Relaxed structures from a DFT study of the Mo-terminated A15 Mo3Al(001) / 7 atomic planes of Ta-terminated rock-salt TaN(111) / Mo-terminated A15 Mo3Al(001) junction

They can include metastable forms and reference structures, such as a clean host or a free molecule. Learned potentials proposed many of the starting structures, and made any amorphous part.

One of the parted halves (20 Al, 60 Mo, 45 N and 60 Ta atoms), relaxed in r2SCAN with the first 35 atoms held:
185
Lattice="11.1097 0 0 0.1437 11.1069 0 0 0 42" pbc="T T F"
Mo 3.922 2.209 6.5
Al 6.698 2.21 6.5
Mo 9.474 2.21 6.5
Al 2.283 4.431 6.5
Mo 5.059 4.432 6.5
Mo 10.616 4.431 6.5
Mo 0.644 6.653 6.5
Mo 6.201 6.652 6.5
Al 8.977 6.653 6.5
Mo 1.786 8.874 6.5
Al 4.562 8.874 6.5
Mo 7.338 8.874 6.5
Al 0.147 11.095 6.5
Mo 2.923 11.096 6.5
Mo 8.481 11.095 6.5
Mo 1.143 2.21 7.733
Mo 7.838 4.431 7.733
Mo 3.422 6.653 7.733
Mo 10.117 8.874 7.733
Mo 5.702 11.095 7.733
Mo 10.008 0.543 8.967
Al 3.351 1.099 8.967
Mo 7.803 1.655 8.967
Mo 5.592 2.765 8.967
Al 10.045 3.321 8.967
Mo 3.388 3.877 8.967
Mo 1.177 4.986 8.967
Al 5.63 5.542 8.967
Mo 10.083 6.098 8.967
Mo 7.872 7.207 8.967
Al 1.215 7.763 8.967
Mo 5.668 8.319 8.967
Mo 3.457 9.429 8.967
Al 7.909 9.985 8.967
Mo 1.253 10.541 8.967
Mo 3.424 6.656 10.142
Mo 1.14 2.206 10.159
Mo 7.839 4.427 10.153
Mo 10.111 8.865 10.167
Mo 5.705 11.096 10.156
Mo 2.784 0.004 11.434
Mo 3.928 2.215 11.445
Al 2.274 4.422 11.444
Mo 5.06 4.427 11.398
Mo 10.615 4.428 11.445
Mo 0.627 6.649 11.448
Mo 6.201 6.669 11.397
Mo 1.772 8.876 11.445
Al 4.531 8.895 11.438
Al 11.232 11.1 11.429
Al 6.712 2.204 11.476
Mo 9.47 2.201 11.462
Al 8.971 6.66 11.467
Mo 7.338 8.886 11.472
Mo 8.463 11.085 11.497
Mo 1.165 2.201 12.616
Mo 7.864 4.443 12.584
Mo 3.374 6.651 12.567
Mo 10.086 8.862 12.629
Mo 5.708 11.101 12.597
Al 5.622 5.558 13.778
Mo 5.637 8.329 13.827
Mo 1.292 10.541 13.819
Al 1.219 7.787 13.942
Mo 10.03 0.487 14.009
Al 3.359 1.135 13.978
Mo 5.645 2.803 13.952
Al 10.044 3.262 13.951
Mo 3.421 3.907 13.965
Mo 1.162 4.995 13.997
Mo 10.048 6.054 14.005
Mo 7.792 7.214 14.023
Mo 7.83 1.642 14.122
Mo 3.423 9.42 14.128
Al 7.888 9.968 14.192
Mo 7.835 4.489 14.917
Mo 3.413 6.671 14.901
Mo 5.614 11.101 14.933
Mo 1.176 2.264 14.988
Mo 10.115 8.71 14.99
Ta 4.349 2.589 16.426
Ta 5.429 5.562 16.504
Ta 0.454 6.871 16.488
Ta 6.172 8.72 16.535
Ta 9.809 1.394 16.613
Ta 10.612 4.197 16.558
Ta 0.932 10.03 16.611
Ta 2.445 4.702 16.673
Ta 8.481 6.456 16.801
Ta 3.804 10.839 16.765
Ta 6.845 0.549 16.99
Ta 7.574 3.444 17.129
Ta 3.174 7.943 17.054
Ta 9.085 9.505 17.081
Ta 1.591 1.981 17.323
N 5.989 2.261 17.843
N 5.033 7.335 17.824
N 10.234 5.96 17.893
N 0.268 0.604 18.073
N 3.467 1.418 18.146
N 9.366 3.066 18.136
N 4.155 4.539 18.052
N 1.972 6.556 18.096
N 7.816 8.112 18.074
N 5.545 10.479 18.14
N 8.644 0.207 18.188
N 1.062 3.888 18.212
N 7.081 5.313 18.172
N 2.59 9.763 18.218
N 10.77 9.079 18.268
Ta 1.338 8.357 19.245
Ta 7.356 9.933 19.234
Ta 2.89 3.216 19.315
Ta 5.811 3.902 19.275
Ta 6.441 7.028 19.319
Ta 9.61 7.557 19.33
Ta 4.424 9.073 19.273
Ta 5.119 1.145 19.442
Ta 7.897 1.83 19.355
Ta 10.978 2.473 19.358
Ta 8.902 4.905 19.369
Ta 0.619 5.622 19.434
Ta 3.738 6.309 19.379
Ta 2.045 0.356 19.513
Ta 10.43 10.824 19.545
N 3.986 10.79 20.527
N 10.588 4.162 20.643
N 2.432 4.957 20.585
N 5.464 5.615 20.635
N 9.06 9.433 20.634
N 6.887 0.428 20.673
N 9.578 1.484 20.749
N 4.499 2.953 20.75
N 7.579 3.594 20.707
N 8.22 6.632 20.726
N 3.051 8.113 20.705
N 6.141 8.774 20.712
N 1.016 10.024 20.658
N 1.526 2.255 20.784
N 11.198 7.447 20.8
Ta 0.304 0.796 21.843
Ta 3.275 1.486 21.828
Ta 6.197 2.202 21.813
Ta 1.833 6.693 21.829
Ta 4.783 7.388 21.783
Ta 10.036 5.967 21.854
Ta 4.082 4.706 22.048
Ta 7.148 5.274 22.003
Ta 5.555 10.618 21.961
Ta 8.548 0.056 22.052
Ta 9.245 3.218 22.096
Ta 1.112 3.953 22.101
Ta 7.852 8.331 22.098
Ta 10.769 9.154 22.103
Ta 2.674 9.877 22.055
N 2.878 3.237 23.125
N 5.808 3.987 23.123
N 4.421 9.168 23.1
N 7.946 1.861 23.151
N 11.027 2.513 23.182
N 3.473 6.509 23.243
N 6.505 7.08 23.162
N 9.632 7.675 23.174
N 1.426 8.491 23.168
N 7.214 10.113 23.217
N 1.942 0.573 23.253
N 4.968 1.231 23.257
N 0.533 5.803 23.294
N 8.81 5.029 23.367
N 10.396 10.974 23.384
Ta 9.047 9.595 24.343
Ta 7.483 3.684 24.391
Ta 10.506 4.399 24.383
Ta 2.332 5.161 24.363
Ta 5.291 5.87 24.371
Ta 6.062 8.825 24.427
Ta 3.902 11.052 24.372
Ta 6.753 0.716 24.475
Ta 9.653 1.529 24.525
Ta 1.573 2.239 24.528
Ta 4.527 2.961 24.468
Ta 8.217 6.704 24.468
Ta 3.114 8.159 24.5
Ta 0.955 10.352 24.454
Ta 0.166 7.473 24.558

One of the parted halves (20 Al and 60 Mo atoms), relaxed in r2SCAN with the first 35 atoms held:
80
Lattice="11.1097 0 0 0.1437 11.1069 0 0 0 42" pbc="T T F"
Mo 8.602 0.033 32.353
Al 1.945 0.589 32.353
Mo 6.398 1.145 32.353
Mo 4.187 2.254 32.353
Al 8.64 2.81 32.353
Mo 1.983 3.366 32.353
Mo 10.882 4.476 32.353
Al 4.225 5.032 32.353
Mo 8.677 5.588 32.353
Mo 6.466 6.697 32.353
Al 10.919 7.253 32.353
Mo 4.262 7.809 32.353
Mo 2.051 8.918 32.353
Al 6.504 9.474 32.353
Mo 10.957 10.03 32.353
Mo 10.847 1.7 33.587
Mo 6.432 3.921 33.587
Mo 2.017 6.142 33.587
Mo 8.712 8.364 33.587
Mo 4.297 10.585 33.587
Mo 2.516 1.699 34.82
Al 5.293 1.7 34.82
Mo 8.069 1.7 34.82
Al 0.877 3.921 34.82
Mo 3.653 3.921 34.82
Mo 9.211 3.92 34.82
Mo 4.796 6.142 34.82
Al 7.572 6.142 34.82
Mo 10.348 6.143 34.82
Mo 0.381 8.363 34.82
Al 3.157 8.364 34.82
Mo 5.933 8.364 34.82
Mo 1.518 10.586 34.82
Mo 7.075 10.585 34.82
Al 9.851 10.585 34.82
Mo 10.836 1.672 26.359
Mo 6.44 3.935 26.36
Mo 2.023 6.154 26.359
Mo 8.704 8.348 26.36
Mo 4.299 10.588 26.359
Al 1.947 0.588 27.307
Al 8.641 2.81 27.307
Al 4.225 5.031 27.307
Al 10.919 7.254 27.307
Al 6.505 9.474 27.307
Mo 8.601 0.029 27.495
Mo 6.399 1.147 27.497
Mo 4.186 2.25 27.496
Mo 1.985 3.37 27.497
Mo 10.881 4.473 27.497
Mo 8.679 5.591 27.495
Mo 6.466 6.693 27.495
Mo 4.264 7.813 27.495
Mo 2.05 8.912 27.495
Mo 10.96 10.037 27.496
Mo 10.848 1.698 28.657
Mo 6.433 3.921 28.657
Mo 2.017 6.142 28.657
Mo 8.712 8.363 28.657
Mo 4.298 10.585 28.657
Mo 2.514 1.695 29.869
Al 5.292 1.699 29.913
Mo 8.072 1.704 29.869
Al 0.878 3.921 29.913
Mo 3.656 3.926 29.869
Mo 9.209 3.916 29.869
Mo 4.794 6.138 29.87
Al 7.573 6.142 29.913
Mo 10.351 6.147 29.869
Mo 0.379 8.359 29.869
Al 3.157 8.364 29.913
Mo 5.936 8.368 29.87
Mo 1.52 10.59 29.869
Mo 7.072 10.58 29.869
Al 9.852 10.586 29.913
Mo 10.848 1.701 31.173
Mo 6.432 3.92 31.173
Mo 2.017 6.142 31.173
Mo 8.712 8.364 31.173
Mo 4.296 10.585 31.173
